Relaxed surfaces of TiNiGe (P3m1)

Miller indices refer to the conventional cell with roughly a = 4.0 Å, c = 16.0 Å. A slab's termination, or an adsorbate's site, needn't be the most stable one. Unless it was free, the lattice is the bulk crystal's, which may come from another functional.

A (0001) slab (5 Ge, 5 Ni and 5 Ti atoms), relaxed in r2SCAN with the first 5 atoms held:
15
Lattice="3.9698 0 0 -1.9849 3.4379 0 0 0 29.1889" pbc="T T F"
Ge 1.985 1.146 12.157
Ti 0 2.292 13.781
Ni 1.985 1.146 14.608
Ge 0 0 15.407
Ti 1.985 1.146 17.028
Ti 0 0 7.507
Ni 1.985 1.146 8.216
Ge 0 2.292 8.946
Ti 0 0 10.489
Ni 0 2.292 11.359
Ni 0 0 17.835
Ge 0 2.292 18.638
Ti 0 0 20.291
Ni 0 2.292 21.078
Ge 1.985 1.146 21.624

A (0001) slab (5 Ge, 5 Ni and 5 Ti atoms), relaxed in r2SCAN with the first 5 atoms held:
15
Lattice="3.9698 0 0 -1.9849 3.4379 0 0 0 29.0662" pbc="T T F"
Ge 0 2.292 12.03
Ti 0 0 13.531
Ni 0 2.292 14.441
Ge 1.985 1.146 15.219
Ti 0 2.292 16.843
Ti 0 0 7.47
Ni 0 2.292 8.193
Ge 1.985 1.146 8.908
Ti 0 0 10.413
Ni 1.985 1.146 11.333
Ni 1.985 1.146 17.65
Ge 0 0 18.455
Ti 1.985 1.146 20.107
Ni 0 0 20.894
Ge 0 2.292 21.44

A (01-12) slab (20 Ge, 20 Ni and 20 Ti atoms), relaxed in r2SCAN with the first 26 atoms held:
60
Lattice="3.9698 0 0 0 17.3921 0 0 0 26.5339" pbc="T T F"
Ni 1.985 5.932 11.036
Ti 1.985 11.894 10.965
Ni 0 2.59 11.227
Ti 0 8.398 11.222
Ni 1.985 16.535 11.463
Ni 0 13.106 11.691
Ni 1.985 9.687 11.915
Ge 1.985 3.715 11.99
Ge 0 0.337 12.197
Ge 1.985 14.293 12.428
Ti 0 5.533 12.455
Ge 0 10.855 12.66
Ge 1.985 7.472 12.868
Ti 0 2.721 13.666
Ti 1.985 16.688 13.892
Ti 0 13.253 14.123
Ni 0 7.291 14.194
Ni 1.985 3.949 14.385
Ti 1.985 9.757 14.38
Ni 0 0.502 14.621
Ni 1.985 14.465 14.849
Ge 0 5.074 15.148
Ni 0 11.046 15.073
Ge 1.985 1.696 15.354
Ti 1.985 6.893 15.613
Ge 0 15.653 15.585
Ti 0 17.352 7.423
Ti 1.985 13.961 7.67
Ti 0 10.553 7.909
Ni 0 4.588 8.009
Ni 1.985 1.17 8.125
Ti 1.985 7.056 8.323
Ni 0 15.166 8.269
Ni 1.985 11.745 8.494
Ge 0 2.331 8.716
Ni 0 8.335 8.738
Ge 1.985 16.355 9.022
Ti 1.985 4.057 9.315
Ge 0 12.933 9.26
Ge 1.985 9.516 9.496
Ge 0 6.098 9.748
Ti 1.985 1.357 10.516
Ti 0 15.328 10.733
Ge 1.985 12.201 15.832
Ge 0 8.82 15.976
Ti 1.985 4.18 16.875
Ti 0 0.678 17.086
Ni 1.985 8.716 17.204
Ti 1.985 14.589 17.312
Ni 0 5.408 17.572
Ti 0 10.995 17.577
Ni 1.985 1.906 17.779
Ni 0 15.81 18.004
Ge 0 3.101 18.241
Ge 1.985 6.503 18.329
Ni 1.985 12.314 18.253
Ge 1.985 16.997 18.47
Ti 0 8.213 18.708
Ge 0 13.484 18.676
Ge 1.985 10.087 19.169

A (01-16) slab (25 Ge, 25 Ni and 25 Ti atoms), relaxed in r2SCAN with the first 23 atoms held:
75
Lattice="3.9698 0 0 0 26.0903 0 0 0 24.3677" pbc="T T F"
Ti 0 0.002 10.348
Ni 1.985 1.424 10.383
Ge 0 2.779 10.506
Ni 1.985 6.975 10.702
Ge 1.985 9.209 11.56
Ti 1.985 11.94 11.777
Ni 0 13.404 11.759
Ge 1.985 14.786 11.845
Ti 1.985 17.593 11.965
Ni 0 19.005 12.012
Ti 0 7.313 12.137
Ge 1.985 20.4 12.082
Ti 1.985 23.205 12.204
Ni 0 24.613 12.258
Ge 1.985 26.013 12.322
Ti 1.985 2.72 12.453
Ni 0 4.142 12.488
Ge 1.985 5.497 12.611
Ni 0 9.693 12.808
Ge 0 11.927 13.665
Ti 0 14.658 13.882
Ni 1.985 16.122 13.864
Ge 0 17.504 13.95
Ge 1.985 3.679 7.389
Ni 0 7.922 7.67
Ge 1.985 9.249 7.654
Ti 1.985 6.351 7.765
Ti 1.985 12.116 7.801
Ni 0 13.533 7.898
Ge 1.985 14.9 7.87
Ti 0 1.831 8.003
Ti 1.985 17.737 8.043
Ni 0 19.155 8.142
Ge 1.985 20.537 8.079
Ge 1.985 0.028 8.287
Ti 1.985 23.298 8.262
Ni 0 24.815 8.353
Ni 0 4.323 8.56
Ge 0 6.468 9.516
Ni 1.985 10.699 9.645
Ti 0 9.207 9.684
Ge 0 12.052 9.741
Ti 0 14.879 9.841
Ni 1.985 16.31 9.913
Ge 0 17.674 9.976
Ti 1.985 4.558 10.082
Ti 0 20.489 10.081
Ni 1.985 21.927 10.155
Ge 0 23.302 10.198
Ti 0 20.326 14.072
Ni 1.985 21.755 14.134
Ge 0 23.125 14.19
Ti 1.985 10.039 14.26
Ti 0 25.95 14.317
Ni 1.985 1.286 14.375
Ge 0 2.66 14.442
Ni 1.985 6.924 14.547
Ti 0 5.46 14.584
Ge 0 8.229 14.705
Ni 1.985 12.516 14.853
Ni 0 18.825 15.934
Ge 1.985 14.674 15.956
Ni 0 16 15.971
Ti 1.985 17.49 15.969
Ge 1.985 20.221 16.076
Ti 1.985 23.022 16.126
Ni 0 24.444 16.137
Ge 1.985 25.796 16.278
Ti 1.985 2.603 16.373
Ni 0 3.999 16.386
Ni 0 9.844 16.38
Ti 0 12.777 16.365
Ti 1.985 8.237 16.522
Ge 1.985 5.415 16.604
Ge 1.985 11.037 16.848

A (01-11) slab (20 Ge, 20 Ni and 20 Ti atoms), relaxed in r2SCAN with the first 23 atoms held:
60
Lattice="3.9698 0 0 -1.9849 16.341 0 0 0 27.6936" pbc="T T F"
Ti 0 4.443 11.519
Ti 0 14.386 11.723
Ni 1.985 8.622 11.791
Ti 0 1.449 12.163
Ni 0 12.021 12.232
Ge 1.985 6.265 12.299
Ge 0 9.624 12.748
Ni 1.985 15.429 12.671
Ni 1.985 2.515 13.106
Ge 1.985 13.043 13.184
Ge 1.985 0.117 13.622
Ni 0 5.831 13.564
Ge 0 3.472 14.072
Ti 1.985 8.215 14.223
Ti 0 11.694 14.647
Ti 1.985 5.166 14.88
Ti 1.985 15.11 15.084
Ni 0 9.346 15.152
Ti 1.985 2.173 15.524
Ni 1.985 12.744 15.593
Ge 0 6.988 15.66
Ni 0 16.152 16.032
Ge 1.985 10.348 16.109
Ge 0 2.044 7.411
Ti 1.985 6.866 7.893
Ti 0 10.299 8.023
Ti 1.985 3.544 8.186
Ni 0 7.972 8.447
Ti 1.985 13.704 8.453
Ti 1.985 0.71 8.653
Ge 0 5.449 8.823
Ni 1.985 11.345 8.839
Ni 0 14.719 9.292
Ge 1.985 8.991 9.425
Ni 0 1.83 9.794
Ge 0 12.356 9.813
Ni 1.985 5.145 10.165
Ge 1.985 15.776 10.234
Ge 1.985 2.735 10.721
Ti 0 7.478 10.87
Ti 1.985 10.998 11.293
Ni 0 3.266 16.461
Ge 0 13.782 16.555
Ni 1.985 6.62 16.88
Ge 0 0.892 17.001
Ge 1.985 4.179 17.364
Ti 0 8.8 17.63
Ti 0 5.801 18.046
Ti 1.985 12.393 18.054
Ti 0 15.941 18.51
Ni 1.985 9.965 18.563
Ni 0 13.498 18.949
Ti 0 3.094 19.014
Ge 1.985 7.491 19.159
Ge 0 11.064 19.188
Ni 0 0.684 19.419
Ge 1.985 14.59 19.62
Ni 1.985 4.301 19.714
Ni 0 6.373 20.107
Ge 1.985 1.822 20.152

A (01-13) slab (20 Ge, 20 Ni and 20 Ti atoms), relaxed in r2SCAN with the first 24 atoms held:
60
Lattice="3.9698 0 0 -1.9849 19.0153 0 0 0 27.0371" pbc="T T F"
Ti 1.985 17.543 11.269
Ge 1.985 4.434 11.547
Ti 0 6.304 11.704
Ge 1.985 8.285 11.789
Ni 0 18.853 11.787
Ti 0 14.193 12.067
Ge 0 1.137 12.312
Ni 1.985 15.51 12.581
Ti 1.985 10.789 12.901
Ni 0 8.326 13.127
Ge 0 16.803 13.11
Ti 0 3.732 13.365
Ni 0 12.175 13.37
Ni 1.985 5.062 13.87
Ge 1.985 13.45 13.911
Ti 1.985 0.392 14.157
Ge 0 6.299 14.436
Ti 1.985 8.169 14.592
Ni 0 1.702 14.675
Ge 0 10.149 14.678
Ti 1.985 16.058 14.955
Ge 1.985 3.001 15.2
Ni 0 17.374 15.469
Ti 0 12.654 15.789
Ni 0 4.608 7.52
Ti 1.985 19.008 7.679
Ni 1.985 1.291 8.163
Ti 0 15.684 8.478
Ge 0 2.533 8.587
Ti 1.985 4.429 8.904
Ge 0 6.495 8.857
Ni 1.985 16.975 8.871
Ti 1.985 12.355 9.287
Ge 0 18.272 9.409
Ni 0 13.635 9.667
Ti 0 8.883 10.098
Ni 1.985 6.542 10.21
Ge 1.985 14.933 10.212
Ti 1.985 1.869 10.485
Ni 1.985 10.295 10.464
Ni 0 3.22 10.975
Ge 0 11.563 10.992
Ni 1.985 10.284 15.939
Ge 1.985 18.668 15.999
Ti 1.985 5.705 16.285
Ni 1.985 14.011 16.272
Ni 0 7.03 16.769
Ge 0 15.279 16.76
Ti 0 2.28 17.082
Ge 1.985 8.241 17.357
Ti 0 9.972 17.426
Ni 1.985 3.605 17.556
Ge 1.985 11.954 17.629
Ge 0 4.865 17.813
Ti 0 17.892 17.877
Ni 0 0.192 18.369
Ge 1.985 1.448 18.623
Ti 1.985 14.444 18.584
Ni 0 15.813 19.034
Ge 1.985 16.989 19.418
